Relaxed point defects in Li2In2BeMg3Te8 (P1)

Each is one defect in a periodic cell, named by the atoms that it adds and removes. Nearby atoms may have rearranged, and its site needn't be the most stable one. Unless it was free, the lattice is the bulk crystal's, which may come from another functional.

One Te vacancy (Be3In6Li6Mg9Te23, charge +2), loosely relaxed in r2SCAN+rVV10:
47
Lattice="0.0235 7.7078 -7.3126 8.9769 0.0228 -7.3177 -8.9575 -7.6948 -7.2698" pbc="T T T"
Te 0.069 -1.238 -19.226
In 0.138 1.371 -18.226
Te 4.274 1.408 -15.553
Te 2.109 -2.808 -15.454
Te 0.173 -6.214 -15.418
Te -2.225 -2.439 -15.447
Te 0.268 1.45 -15.419
Li 0.056 -1.181 -14.588
Mg -2.253 2.435 -14.588
Be 2.3 2.569 -14.574
Mg -2.224 -5.034 -14.474
In -4.572 -1.265 -14.499
Te 2.324 -5.156 -12.127
Te 2.393 2.546 -12.135
Te 0.072 -1.288 -11.85
Te 4.549 -1.226 -11.785
Te -2.24 2.506 -11.775
Te 6.694 2.557 -11.823
Te -2.272 -5.154 -11.704
Te -4.441 -1.274 -11.712
Te 4.52 6.463 -11.68
Mg 2.321 -2.636 -11.024
Li -4.533 1.292 -10.97
In 0.155 1.347 -11.004
Mg -6.702 -2.611 -10.921
Li 4.453 1.296 -10.897
Mg 2.297 5.005 -10.887
Mg 6.845 5.173 -10.942
Li -4.55 -6.356 -10.84
Mg -2.16 -2.54 -10.84
Te 2.278 -2.84 -8.212
Te 0.281 1.429 -8.179
Te 4.291 1.484 -8.16
Te -4.733 -6.324 -8.136
Te 2.183 4.903 -8.125
Te -2.286 -2.499 -7.987
Li 0.142 -1.235 -7.438
Be -6.728 -5.145 -7.268
In -4.762 -1.262 -7.257
Be 2.251 2.623 -7.259
Li 0.29 6.615 -7.301
Mg -2.223 1.932 -7.159
In 3.818 -0.942 -6.982
Mg -2.077 -2.535 -4.997
Te 2.334 2.571 -4.812
Te 0.245 -1.184 -4.659
In 0.11 1.408 -3.625

One Te vacancy (Be3In6Li6Mg9Te23, charge -2), relaxed in r2SCAN+rVV10:
47
Lattice="0.0235 7.7078 -7.3126 8.9769 0.0228 -7.3177 -8.9575 -7.6948 -7.2698" pbc="T T T"
Te -0.023 -1.065 -18.858
In 0.695 1.93 -18.644
Te 2.131 -2.838 -15.682
Te -2.311 -2.551 -15.386
Te 0.246 1.433 -15.432
Te 6.763 5.154 -15.44
Te 4.31 1.349 -15.339
Li 0.031 -1.199 -14.773
In -4.658 -1.229 -14.657
Mg -2.169 2.583 -14.712
Be 2.202 2.504 -14.493
Te 0.301 -6.241 -14.333
Mg -2.273 -5.138 -14.297
Te -0.009 -1.395 -11.953
Te 2.385 2.506 -12.039
Te -4.613 -1 -11.85
Te -2.225 2.554 -11.858
Te 4.263 -1.604 -11.762
Te 4.462 6.415 -11.845
Te 6.969 2.488 -11.707
Te -2.217 -5.087 -11.525
Mg -6.776 -2.603 -11.174
Li 4.614 1.122 -11.088
Mg 2.155 5.107 -11.062
Li -4.494 -6.394 -11.018
Mg -2.396 -2.435 -10.956
In 0.117 1.237 -11.002
Mg 1.973 -3.075 -10.876
Mg 6.748 5.123 -10.917
Li -4.542 1.483 -10.779
Be -7.021 -5.334 -8.399
Te -4.727 -6.285 -8.272
Te 4.423 1.342 -8.337
Te 2.114 4.952 -8.273
Te 0.279 1.397 -8.196
Te 2.141 -2.847 -8.075
Te -2.225 -2.41 -8.146
Be 2.397 2.598 -7.549
In -4.683 -1.439 -7.261
In 4.368 -1.296 -7.33
Li 0.073 -1.182 -7.166
Mg -2.163 2.491 -7.157
Li 0.027 6.414 -7.01
Te 2.578 2.67 -5.173
Te -0.004 -1.048 -4.44
Mg -2.18 -2.519 -3.608
In 0.627 1.633 -3.257

One Te vacancy (Be3In6Li6Mg9Te23, charge +1, atomic moments summing to 0.5 μB), relaxed in r2SCAN+rVV10:
47
Lattice="0.0235 7.7078 -7.3126 8.9769 0.0228 -7.3177 -8.9575 -7.6948 -7.2698" pbc="T T T"
Te 0.014 -1.251 -19.212
In 0.106 1.361 -18.233
Te 4.253 1.421 -15.55
Te 2.115 -2.805 -15.459
Te 0.143 -6.215 -15.411
Te -2.187 -2.425 -15.373
Te 0.241 1.438 -15.424
Mg -2.273 2.455 -14.619
Be 2.261 2.626 -14.617
Mg -2.312 -5.066 -14.517
In -4.574 -1.275 -14.507
Li 0.087 -1.174 -14.531
Te 2.367 2.55 -12.153
Te 2.294 -5.157 -12.131
Te 0.073 -1.288 -11.799
Te 4.49 -1.216 -11.785
Te -2.262 2.484 -11.806
Te 6.685 2.608 -11.814
Te 4.507 6.478 -11.782
Te -2.289 -5.137 -11.717
Te -4.472 -1.271 -11.708
Li -4.559 1.297 -10.971
In 0.15 1.363 -10.98
Li -4.558 -6.393 -10.879
Mg 2.301 -2.674 -10.917
Mg -6.742 -2.613 -10.932
Li 4.448 1.332 -10.871
Mg 2.344 5.034 -10.931
Mg 6.743 5.234 -10.867
Mg -2.182 -2.531 -10.832
Te -4.755 -6.327 -8.152
Te 4.278 1.408 -8.152
Te 0.23 1.493 -8.162
Te 2.3 -2.783 -8.146
Te 2.196 4.882 -8.14
Te -2.251 -2.469 -7.969
Be -6.752 -5.149 -7.273
In -4.747 -1.255 -7.26
In 4.632 -1.324 -7.309
Li 0.227 -1.161 -7.344
Be 2.278 2.579 -7.261
Li 0.234 6.578 -7.312
Mg -2.27 2.102 -7.176
Mg -2.137 -2.536 -4.946
Te 2.314 2.569 -4.806
Te 0.177 -1.211 -4.571
In 0.082 1.406 -3.628

One Te vacancy (Be3In6Li6Mg9Te23, charge -3, atomic moments summing to 0.6 μB), relaxed in r2SCAN+rVV10:
47
Lattice="0.0235 7.7078 -7.3126 8.9769 0.0228 -7.3177 -8.9575 -7.6948 -7.2698" pbc="T T T"
Te -0.045 -1.051 -18.839
In 0.688 1.966 -18.6
Te 4.351 1.659 -15.507
Te -2.284 -2.569 -15.376
Te 0.293 1.43 -15.407
Te 6.836 5.261 -15.415
Li 0.098 -1.248 -14.79
Mg -2.141 2.635 -14.775
In -4.622 -1.245 -14.641
Be 2.25 2.588 -14.531
Te 0.279 -6.265 -14.302
Mg -2.271 -5.145 -14.262
Te 2.447 2.46 -12.063
Te 0.015 -1.433 -11.947
Te -2.176 2.519 -11.915
Te -4.621 -1.033 -11.835
Te 4.487 6.4 -11.834
Te 6.975 2.446 -11.736
Te 4.287 -1.668 -11.639
Te -2.241 -5.081 -11.49
Mg -6.817 -2.626 -11.168
Li 4.638 1.045 -11.057
Mg 2.184 5.061 -11.084
Li -4.532 -6.398 -10.999
In 0.152 1.213 -11.041
Mg -2.379 -2.422 -10.882
Li -4.528 1.523 -10.894
Mg 6.771 5.077 -10.91
Mg 2.016 -3.059 -10.784
Be -7.072 -5.434 -8.438
Te -6.935 -3.027 -8.439
Te 4.428 1.361 -8.313
Te 2.139 4.961 -8.281
Te -4.73 -6.311 -8.25
Te 0.268 1.439 -8.23
Te -2.288 -2.365 -8.109
Te 2.062 -2.744 -7.993
Be 2.389 2.602 -7.55
In -4.865 -1.272 -7.271
In 4.376 -1.295 -7.333
Li -0.031 -1.121 -7.192
Mg -2.17 2.589 -7.195
Li 0.084 6.427 -6.965
Te 2.528 2.648 -5.175
Te -0.01 -1.156 -4.481
Mg -2.19 -2.585 -3.583
In 0.611 1.496 -3.268

One Li vacancy (Be3In6Li5Mg9Te24, charge -1), relaxed in r2SCAN+rVV10:
47
Lattice="0.0235 7.7078 -7.3126 8.9769 0.0228 -7.3177 -8.9575 -7.6948 -7.2698" pbc="T T T"
Te 0.071 -1.256 -19.158
In 0.199 1.4 -18.261
Te 4.283 1.405 -15.611
Te 6.785 5.236 -15.492
Te 0.237 -6.248 -15.407
Te 2.221 -2.784 -15.447
Te -2.209 -2.455 -15.437
Te 0.228 1.457 -15.434
Mg -2.231 -5.103 -14.579
Li 0.111 -1.194 -14.614
Be 2.323 2.553 -14.642
In -4.56 -1.255 -14.465
Mg -2.232 2.586 -14.52
Te 2.345 2.531 -12.155
Te 2.448 -5.226 -12.101
Te 0.043 -1.289 -11.869
Te 6.717 2.534 -11.851
Te -2.239 -5.16 -11.796
Te 4.475 -1.266 -11.79
Te 4.484 6.439 -11.82
Te -4.492 -1.098 -11.708
Te -2.358 2.427 -11.745
Mg 2.254 -2.707 -10.995
In 0.076 1.368 -10.985
Mg 2.267 5.038 -10.964
Li -4.515 -6.398 -10.9
Mg -6.64 -2.611 -10.931
Mg -2.272 -2.511 -10.937
Li 4.448 1.291 -10.934
Mg 6.77 5.162 -10.948
Te -4.67 -6.313 -8.163
Te 2.194 -2.806 -8.176
Te 0.216 1.441 -8.151
Te 4.291 1.402 -8.186
Te 2.225 4.908 -8.161
Te -2.23 -2.489 -8.141
In 4.383 -1.288 -7.311
In -4.582 -1.22 -7.274
Li 0.078 -1.213 -7.344
Mg -2.3 2.536 -7.35
Be 2.26 2.572 -7.317
Li 0.101 6.482 -7.316
Be -6.681 -5.127 -7.237
Te 2.322 2.55 -4.835
Te 0.025 -1.301 -4.583
Mg -2.234 -2.64 -3.66
In 0.106 1.328 -3.636

One Mg vacancy (Be3In6Li6Mg8Te24, charge -2), relaxed in r2SCAN+rVV10:
47
Lattice="0.0235 7.7078 -7.3126 8.9769 0.0228 -7.3177 -8.9575 -7.6948 -7.2698" pbc="T T T"
Te 0.059 -1.24 -19.173
In 0.189 1.384 -18.121
Te 4.347 1.399 -15.512
Te 6.784 5.247 -15.497
Te 0.185 -6.234 -15.421
Te 2.175 -2.751 -15.424
Te -2.228 -2.418 -15.435
Te 0.19 1.577 -15.384
Be 2.301 2.517 -14.652
Mg -2.247 -5.056 -14.551
In -4.606 -1.149 -14.58
Li 0.095 -1.068 -14.626
Te 2.344 -5.163 -12.138
Te 2.344 2.516 -12.141
Te -2.2 2.51 -12.03
Te 0.021 -1.284 -11.858
Te -2.22 -5.181 -11.788
Te -4.478 -1.29 -11.766
Te 4.479 -1.258 -11.809
Te 6.722 2.549 -11.843
Te 4.47 6.45 -11.806
Mg 2.249 -2.646 -10.971
Li -4.401 1.328 -10.962
In 0.024 1.376 -10.974
Mg 2.246 5.027 -10.978
Mg -6.713 -2.633 -10.891
Li 4.447 1.289 -10.938
Mg 6.768 5.177 -10.934
Li -4.512 -6.384 -10.815
Mg -2.207 -2.563 -10.796
Te 2.204 -2.807 -8.157
Te 4.299 1.414 -8.182
Te 2.204 4.887 -8.172
Te -4.658 -6.238 -8.105
Te -2.252 -2.731 -8.074
Te 0.237 1.391 -8.132
Li -0.045 -1.291 -7.382
Be -6.686 -5.158 -7.324
In -4.473 -1.337 -7.329
In 4.375 -1.279 -7.3
Mg -2.222 2.558 -7.335
Be 2.259 2.561 -7.307
Li 0.105 6.494 -7.33
Te 2.321 2.537 -4.822
Te 0.003 -1.304 -4.592
Mg -2.258 -2.689 -3.67
In 0.102 1.306 -3.639

One Mg vacancy (Be3In6Li6Mg8Te24, charge -1, atomic moments summing to 0.6 μB), relaxed in r2SCAN+rVV10:
47
Lattice="0.0235 7.7078 -7.3126 8.9769 0.0228 -7.3177 -8.9575 -7.6948 -7.2698" pbc="T T T"
Te 0.053 -1.238 -19.172
In 0.197 1.374 -18.14
Te 4.367 1.356 -15.521
Te 6.786 5.232 -15.486
Te 0.189 -6.242 -15.421
Te 2.144 -2.742 -15.426
Te -2.219 -2.406 -15.424
Te 0.173 1.633 -15.396
Mg -2.249 -5.06 -14.576
In -4.588 -1.161 -14.551
Li 0.068 -1.048 -14.597
Be 2.319 2.495 -14.647
Te 2.347 -5.152 -12.136
Te -2.186 2.544 -12.122
Te 2.359 2.509 -12.142
Te -2.218 -5.207 -11.811
Te 0.004 -1.279 -11.823
Te 4.481 -1.264 -11.796
Te 6.719 2.549 -11.823
Te 4.468 6.449 -11.794
Te -4.483 -1.26 -11.741
Mg 2.248 -2.643 -10.964
Li -4.391 1.368 -10.976
In 0.032 1.405 -10.991
Mg 2.248 5.023 -10.974
Li -4.506 -6.378 -10.868
Mg -6.726 -2.632 -10.902
Mg -2.232 -2.612 -10.856
Li 4.454 1.287 -10.928
Mg 6.764 5.181 -10.929
Te -4.713 -6.224 -8.152
Te 2.243 -2.833 -8.162
Te 4.294 1.406 -8.184
Te 2.207 4.899 -8.163
Te -2.236 -2.741 -8.077
Te 0.231 1.392 -8.148
Be -6.722 -5.134 -7.304
In -4.533 -1.367 -7.285
Li 0.041 -1.322 -7.347
In 4.392 -1.273 -7.282
Mg -2.22 2.554 -7.303
Be 2.269 2.561 -7.305
Li 0.098 6.495 -7.327
Te 2.319 2.54 -4.825
Te 0.004 -1.311 -4.585
Mg -2.257 -2.686 -3.647
In 0.104 1.306 -3.643

One Be vacancy (Be2In6Li6Mg9Te24, charge -2), loosely relaxed in r2SCAN+rVV10:
47
Lattice="0.0235 7.7078 -7.3126 8.9769 0.0228 -7.3177 -8.9575 -7.6948 -7.2698" pbc="T T T"
Te 0.046 -1.237 -19.176
In 0.19 1.393 -18.173
Te 0.215 -6.224 -15.464
Te 2.262 -2.789 -15.464
Te -4.582 1.352 -15.465
Te 4.317 1.484 -15.512
Te 6.793 5.286 -15.505
Te -2.134 -2.568 -15.426
Te 0.249 1.439 -15.353
Li 0.185 -1.243 -14.656
Mg -2.19 -5.229 -14.591
In -4.439 -1.23 -14.609
Mg -2.255 2.538 -14.638
Be 2.293 2.6 -14.603
Te 2.243 -5.165 -12.177
Te 2.339 2.56 -12.115
Te 0.065 -1.295 -11.867
Te 6.67 2.549 -11.884
Te -2.252 -5.2 -11.785
Te -4.466 -1.281 -11.795
Te 4.457 -1.246 -11.826
Te -2.267 2.516 -11.809
Te 4.493 6.443 -11.786
Mg 2.279 -2.746 -10.967
Li -4.63 1.316 -10.959
In 0.1 1.328 -10.959
Li -4.532 -6.382 -10.851
Mg -6.716 -2.606 -10.873
Mg -2.213 -2.575 -10.917
Li 4.444 1.291 -10.916
Mg 2.255 5.073 -10.92
Mg 6.793 5.153 -10.923
Te 4.263 1.399 -8.166
Te 2.191 -2.775 -8.145
Te -2.213 -2.469 -8.136
Te 0.22 1.456 -8.14
Te 2.251 4.929 -8.137
In 4.388 -1.272 -7.268
In -4.64 -1.245 -7.348
Li 0.068 -1.198 -7.347
Mg -2.243 2.615 -7.336
Be 2.262 2.599 -7.275
Li 0.117 6.579 -7.347
Te 2.257 2.545 -4.811
Te 0.032 -1.296 -4.616
Mg -2.24 -2.55 -3.667
In 0.025 1.316 -3.583

One Be vacancy (Be2In6Li6Mg9Te24, charge -1, atomic moments summing to 0.6 μB), loosely relaxed in r2SCAN+rVV10:
47
Lattice="0.0235 7.7078 -7.3126 8.9769 0.0228 -7.3177 -8.9575 -7.6948 -7.2698" pbc="T T T"
Te 0.072 -1.243 -19.157
In 0.2 1.394 -18.186
Te 0.21 -6.126 -15.489
Te 2.282 -2.84 -15.471
Te -4.545 1.391 -15.502
Te 4.302 1.446 -15.51
Te 6.793 5.301 -15.484
Te -2.164 -2.527 -15.426
Te 0.261 1.393 -15.369
Mg -2.238 -5.215 -14.588
Li 0.156 -1.275 -14.605
In -4.504 -1.24 -14.561
Mg -2.197 2.573 -14.587
Be 2.287 2.58 -14.593
Te 2.237 -5.155 -12.231
Te 2.337 2.555 -12.115
Te 0.084 -1.311 -11.855
Te 6.653 2.557 -11.893
Te -2.251 -5.202 -11.782
Te -4.468 -1.254 -11.765
Te 4.467 -1.257 -11.814
Te -2.263 2.51 -11.787
Te 4.494 6.445 -11.779
In 0.113 1.319 -10.953
Li -4.555 -6.372 -10.909
Mg 2.304 -2.754 -10.941
Mg -6.692 -2.66 -10.924
Mg -2.199 -2.573 -10.926
Li -4.626 1.349 -10.947
Li 4.438 1.289 -10.921
Mg 2.258 5.069 -10.927
Mg 6.792 5.154 -10.936
Te 4.25 1.398 -8.18
Te 2.196 -2.797 -8.136
Te -2.187 -2.475 -8.147
Te 0.21 1.459 -8.142
Te 2.217 4.945 -8.136
In -4.587 -1.269 -7.313
In 4.378 -1.269 -7.261
Li 0.088 -1.187 -7.347
Mg -2.253 2.615 -7.347
Be 2.252 2.597 -7.296
Li 0.105 6.626 -7.34
Te 2.244 2.52 -4.839
Te 0.033 -1.302 -4.615
Mg -2.227 -2.552 -3.644
In -0.004 1.31 -3.616

One In vacancy (Be3In5Li6Mg9Te24, charge -3), relaxed in r2SCAN+rVV10:
47
Lattice="0.0235 7.7078 -7.3126 8.9769 0.0228 -7.3177 -8.9575 -7.6948 -7.2698" pbc="T T T"
Te 0.04 -1.052 -19.023
Te 2.224 -2.77 -15.514
Te -2.206 -2.512 -15.47
Te 4.3 1.442 -15.479
Te 0.291 1.483 -15.502
Te 6.788 5.288 -15.474
Te 0.26 -6.213 -15.427
Li 0.1 -1.089 -14.675
In -4.51 -1.226 -14.553
Mg -2.073 2.527 -14.634
Be 2.193 2.539 -14.551
Mg -2.21 -5.08 -14.365
Te 2.159 -5.254 -12.192
Te 2.347 2.566 -12.07
Te 0.012 -1.317 -11.88
Te 6.698 2.514 -11.858
Te -4.483 -1.259 -11.763
Te 4.418 -1.264 -11.791
Te -2.29 2.525 -11.8
Te 4.501 6.423 -11.796
Te -2.058 -5.287 -11.708
Mg 2.214 -2.839 -11.051
Li -4.388 -6.325 -10.993
Mg -2.266 -2.728 -11.003
Mg -6.846 -2.576 -11.038
In 0.087 1.301 -11.003
Li -4.69 1.351 -10.979
Mg 6.907 5.185 -11.023
Li 4.448 1.29 -10.9
Mg 2.267 5.083 -10.914
Te -4.606 -6.294 -8.208
Te 2.206 -2.814 -8.181
Te -2.227 -2.483 -8.175
Te 0.228 1.443 -8.159
Te 4.321 1.427 -8.164
Te 2.195 4.946 -8.126
Li 0.08 -1.23 -7.365
In -4.59 -1.276 -7.3
In 4.348 -1.264 -7.278
Mg -2.245 2.586 -7.329
Be 2.279 2.584 -7.309
Be -6.579 -5.081 -7.221
Li 0.095 6.53 -7.097
Te 2.328 2.523 -4.837
Te 0.023 -1.29 -4.594
Mg -2.255 -2.552 -3.632
In 0.105 1.349 -3.607

One In vacancy (Be3In5Li6Mg9Te24, charge -2, atomic moments summing to 0.6 μB), loosely relaxed in r2SCAN+rVV10:
47
Lattice="0.0235 7.7078 -7.3126 8.9769 0.0228 -7.3177 -8.9575 -7.6948 -7.2698" pbc="T T T"
Te -0.007 -1.066 -19.037
Te 0.263 -6.262 -15.498
Te 2.191 -2.759 -15.496
Te -2.206 -2.489 -15.472
Te 4.28 1.44 -15.476
Te 0.259 1.526 -15.542
Te 6.784 5.287 -15.467
Li 0.083 -1.047 -14.712
Be 2.176 2.545 -14.556
Mg -2.156 -5.098 -14.508
In -4.528 -1.251 -14.547
Mg -2.072 2.527 -14.549
Te 1.937 -5.266 -12.184
Te 2.345 2.564 -12.077
Te 0.052 -1.279 -11.912
Te 6.707 2.491 -11.861
Te -1.866 -5.266 -11.789
Te -4.465 -1.323 -11.753
Te 4.428 -1.305 -11.804
Te 4.496 6.448 -11.787
Te -2.319 2.508 -11.74
Mg 2.215 -2.807 -11.021
Mg -2.154 -2.672 -10.962
Mg -6.872 -2.547 -11.001
Li -4.754 1.299 -10.953
In 0.099 1.323 -10.96
Mg 6.866 5.154 -11.021
Li -4.299 -6.346 -10.904
Li 4.444 1.262 -10.903
Mg 2.264 5.083 -10.924
Te 2.21 -2.81 -8.176
Te -2.232 -2.508 -8.159
Te 4.337 1.434 -8.155
Te -4.628 -6.27 -8.112
Te 0.247 1.452 -8.126
Te 2.186 4.948 -8.133
Li 0.081 -1.226 -7.388
In -4.595 -1.277 -7.311
In 4.354 -1.26 -7.275
Mg -2.249 2.586 -7.333
Be 2.305 2.605 -7.296
Be -6.683 -5.087 -7.248
Li 0.08 6.514 -7.123
Te 2.397 2.563 -4.82
Te 0.03 -1.298 -4.628
In 0.146 1.343 -3.689
Mg -2.234 -2.55 -3.619

One interstitial Te atom (Be3In6Li6Mg9Te25, charge -2), loosely relaxed in r2SCAN+rVV10:
49
Lattice="0.0235 7.7078 -7.3126 8.9769 0.0228 -7.3177 -8.9575 -7.6948 -7.2698" pbc="T T T"
Te 0.084 -1.239 -19.243
In 0.144 1.399 -18.272
Te -4.715 1.277 -15.551
Te 0.289 -6.244 -15.486
Te 2.322 -2.773 -15.482
Te -2.187 -2.444 -15.542
Te 0.193 1.271 -15.461
Te 6.717 5.179 -15.549
Te 3.839 1.755 -15.291
Mg -2.118 -5.069 -14.62
In -4.603 -1.333 -14.593
Li 0.183 -1.328 -14.63
Be 1.904 2.818 -14.533
Mg -2.281 1.98 -14.443
Te 2.415 -5.181 -12.128
Te 2.16 2.616 -12.082
Te 6.764 2.552 -11.962
Te 0.068 -1.261 -11.91
Te 4.465 -1.178 -11.881
Te 4.472 6.442 -11.889
Te -2.178 -5.021 -11.844
Te -4.412 -1.244 -11.841
Te -2.222 2.571 -11.759
Li 4.416 1.401 -11.056
Mg 6.771 5.16 -11.052
Li -4.362 -6.401 -10.952
Mg 2.276 -2.63 -10.998
Mg 2.224 5.105 -10.969
Mg -6.642 -2.571 -10.939
In 0.07 1.316 -10.707
Mg -2.138 -2.42 -10.602
Li -4.399 1.287 -10.614
Te -2.356 0.054 -8.998
Te 4.474 1.411 -8.252
Te 1.94 -2.581 -8.187
Te 2.208 4.878 -8.188
Te -2.262 -3.212 -7.941
Te 0.543 1.583 -7.939
Li -0.352 -1.144 -7.458
Mg -2.357 2.408 -7.496
In 4.313 -1.302 -7.39
In -4.362 -1.182 -7.425
Li 0.047 6.463 -7.408
Be -6.643 -5.126 -7.306
Be 2.564 2.636 -7.284
Te 2.483 2.597 -4.8
Te 0.029 -1.218 -4.661
Mg -2.244 -2.483 -3.718
In 0.176 1.399 -3.738

One interstitial Te atom (Be3In6Li6Mg9Te25, charge -1, atomic moments summing to 0.6 μB), loosely relaxed in r2SCAN+rVV10:
49
Lattice="0.0235 7.7078 -7.3126 8.9769 0.0228 -7.3177 -8.9575 -7.6948 -7.2698" pbc="T T T"
Te 0.095 -1.237 -19.224
In 0.128 1.395 -18.268
Te 0.273 -6.236 -15.479
Te 2.311 -2.781 -15.494
Te -2.161 -2.413 -15.546
Te -4.704 1.334 -15.536
Te 6.729 5.166 -15.505
Te 0.184 1.39 -15.445
Te 3.86 1.706 -15.343
Li 0.19 -1.247 -14.655
Mg -2.141 -5.046 -14.647
In -4.579 -1.314 -14.631
Be 1.959 2.868 -14.569
Mg -2.308 2.051 -14.378
Te 2.386 -5.172 -12.13
Te 2.217 2.633 -12.123
Te -2.207 -5.08 -11.867
Te -4.416 -1.3 -11.877
Te 0.077 -1.269 -11.92
Te 4.495 -1.208 -11.86
Te 6.747 2.539 -11.941
Te 4.485 6.459 -11.869
Te -2.265 2.485 -11.658
Mg 6.777 5.16 -11.055
Mg -6.649 -2.605 -10.966
Mg 2.285 -2.631 -10.992
Li 4.425 1.38 -11.039
Mg 2.24 5.121 -10.971
Li -4.409 -6.392 -10.946
In 0.156 1.313 -10.787
Mg -2.133 -2.514 -10.711
Li -4.543 1.193 -10.696
Te -2.421 -0.127 -8.951
Te 4.439 1.432 -8.257
Te 2.01 -2.556 -8.191
Te 2.205 4.911 -8.193
Te 0.476 1.606 -8.008
Te -2.107 -3.087 -7.934
In 4.357 -1.264 -7.362
In -4.493 -1.175 -7.36
Li -0.171 -1.078 -7.395
Mg -2.349 2.391 -7.447
Li 0.047 6.48 -7.388
Be -6.667 -5.132 -7.298
Be 2.513 2.652 -7.308
Te 2.436 2.566 -4.827
Te 0.016 -1.241 -4.637
Mg -2.228 -2.53 -3.662
In 0.15 1.377 -3.72

One interstitial Be atom (Be4In6Li6Mg9Te24, charge +1, atomic moments summing to 0.6 μB), relaxed in r2SCAN+rVV10:
49
Lattice="0.0235 7.7078 -7.3126 8.9769 0.0228 -7.3177 -8.9575 -7.6948 -7.2698" pbc="T T T"
Te 0.049 -1.248 -19.288
In 0.181 1.316 -18.265
Te 2.202 -2.681 -15.569
Te 0.29 1.45 -15.46
Te 6.776 5.188 -15.459
Te -1.974 -2.606 -15.44
Te 4.341 1.428 -15.261
In -4.568 -1.485 -15.016
Mg -2.052 2.796 -14.743
Mg -2.161 -5.224 -14.615
Li 0.141 -1.151 -14.641
Be 2.285 2.578 -14.551
Be -4.395 1.274 -12.942
Te 2.45 -5.139 -12.196
Te 2.231 2.508 -12.098
Te -4.474 -1.052 -11.986
Te 0.108 -1.37 -11.934
Te -2.338 2.458 -11.92
Te -2.191 -5.138 -11.806
Te 4.489 -1.246 -11.768
Te 6.743 2.508 -11.759
Te 4.49 6.39 -11.7
Mg -6.679 -2.558 -11.064
Mg -2.241 -2.459 -11.034
Li -4.463 -6.409 -10.933
Mg 2.324 -2.632 -10.855
In 0.084 1.201 -10.899
Li 4.412 1.323 -10.916
Mg 2.208 5.01 -10.946
Mg 6.832 5.13 -10.911
Li -4.535 1.34 -10.504
Te -2.182 -2.307 -8.263
Te 4.324 1.324 -8.164
Te 2.021 4.672 -8.217
Te -8.619 -6.331 -8.104
Te 2.219 -2.82 -8.089
Te 0.194 1.287 -8.098
Te -4.554 -6.108 -8.024
Be -6.697 -4.983 -7.405
Li 0.12 6.441 -7.424
Li 0.12 -1.281 -7.275
Be 2.264 2.427 -7.328
In -4.575 -1.32 -7.234
In 4.415 -1.316 -7.199
Mg -2.163 2.551 -7.201
Te 2.375 2.543 -4.839
Te 0.004 -1.306 -4.572
Mg -2.249 -2.574 -3.592
In 0.158 1.324 -3.637

One interstitial In atom (Be3In7Li6Mg9Te24, charge +3), relaxed in r2SCAN+rVV10:
49
Lattice="0.0235 7.7078 -7.3126 8.9769 0.0228 -7.3177 -8.9575 -7.6948 -7.2698" pbc="T T T"
Te 0.087 -1.285 -19.153
In 0.121 1.35 -18.346
Te 2.237 -2.817 -15.469
Te -4.852 1.265 -15.532
Te 4.371 1.339 -15.546
Te 0.231 1.487 -15.479
Te 0.154 -6.255 -15.419
Te -2.174 -2.441 -15.399
Te 6.718 5.265 -15.417
Mg -2.46 2.355 -14.885
Li 0.144 -1.198 -14.686
Be 2.408 2.479 -14.723
Mg -2.295 -5.09 -14.587
In -4.55 -1.337 -14.478
In -0.028 4.066 -13.539
Te 2.319 -5.132 -12.156
Te 2.193 2.632 -12.197
Te 0.039 -1.293 -11.951
Te -2.12 2.636 -11.998
Te -2.312 -5.226 -11.79
Te 4.411 -1.178 -11.757
Te 6.648 2.572 -11.808
Te 4.481 6.427 -11.751
Te -4.412 -1.221 -11.694
Mg -2.164 -2.612 -10.991
Mg 2.21 -2.649 -10.992
Li -4.562 1.334 -10.966
Li -4.574 -6.438 -10.91
Mg -6.647 -2.635 -10.935
In 0.09 1.211 -10.864
Li 4.455 1.35 -10.86
Mg 6.784 5.193 -10.894
Mg 2.316 5.121 -10.773
Te 4.222 1.427 -8.178
Te 2.236 -2.831 -8.141
Te -2.176 -2.584 -8.124
Te 0.156 1.549 -8.117
Te 2.167 4.914 -8.05
Li 0.133 -0.993 -7.39
Be -6.766 -5.153 -7.296
Be 2.25 2.597 -7.292
Li 0.056 6.51 -7.297
In -4.608 -1.326 -7.209
In 4.39 -1.185 -7.191
Mg -2.314 2.618 -7.249
Te 2.325 2.525 -4.839
Te 0.015 -1.291 -4.476
In 0.071 1.547 -3.61
Mg -2.334 -2.471 -3.507

Te in place of one Li atom (Be3In6Li5Mg9Te25, charge +1), loosely relaxed in r2SCAN+rVV10:
48
Lattice="0.0235 7.7078 -7.3126 8.9769 0.0228 -7.3177 -8.9575 -7.6948 -7.2698" pbc="T T T"
Te 0.062 -1.315 -19.198
In 0.032 1.237 -18.182
Te 0.212 -6.266 -15.455
Te 2.156 -2.807 -15.526
Te -4.679 1.331 -15.458
Te 6.763 5.316 -15.474
Te -2.169 -2.467 -15.391
Te 0.265 1.43 -15.394
Te 4.325 1.452 -15.238
Mg -2.267 2.559 -14.795
Mg -2.24 -5.129 -14.58
Li 0.116 -1.2 -14.573
In -4.564 -1.351 -14.494
Be 2.213 2.684 -14.531
Te 1.959 -4.974 -12.256
Te 2.357 2.604 -12.075
Te -1.919 2.742 -11.987
Te 0.085 -1.289 -11.853
Te 4.467 -1.211 -11.895
Te -2.29 -5.202 -11.781
Te -4.485 -1.202 -11.754
Te 6.713 2.552 -11.793
Te 4.499 6.445 -11.751
Mg -6.648 -2.665 -11.003
Mg -2.239 -2.545 -11.006
Li -4.554 -6.41 -10.881
In 0.229 1.264 -10.877
Li 4.458 1.311 -10.929
Mg 2.247 5.12 -10.909
Mg 6.77 5.159 -10.889
Mg 2.331 -2.584 -10.847
Te -4.529 2.325 -10.655
Te -2.17 -2.475 -8.22
Te 4.292 1.393 -8.203
Te 2.153 -2.737 -8.082
Te 0.226 1.437 -8.101
Te 2.186 4.893 -8.142
Be -6.698 -5.175 -7.435
In -4.583 -1.43 -7.363
Li 0.045 -1.171 -7.287
Be 2.294 2.569 -7.326
Li 0.109 6.507 -7.34
In 4.372 -1.241 -7.213
Mg -2.123 2.702 -7.224
Te 2.351 2.521 -4.863
Te 0.041 -1.239 -4.587
In 0.128 1.364 -3.672
Mg -2.23 -2.404 -3.598
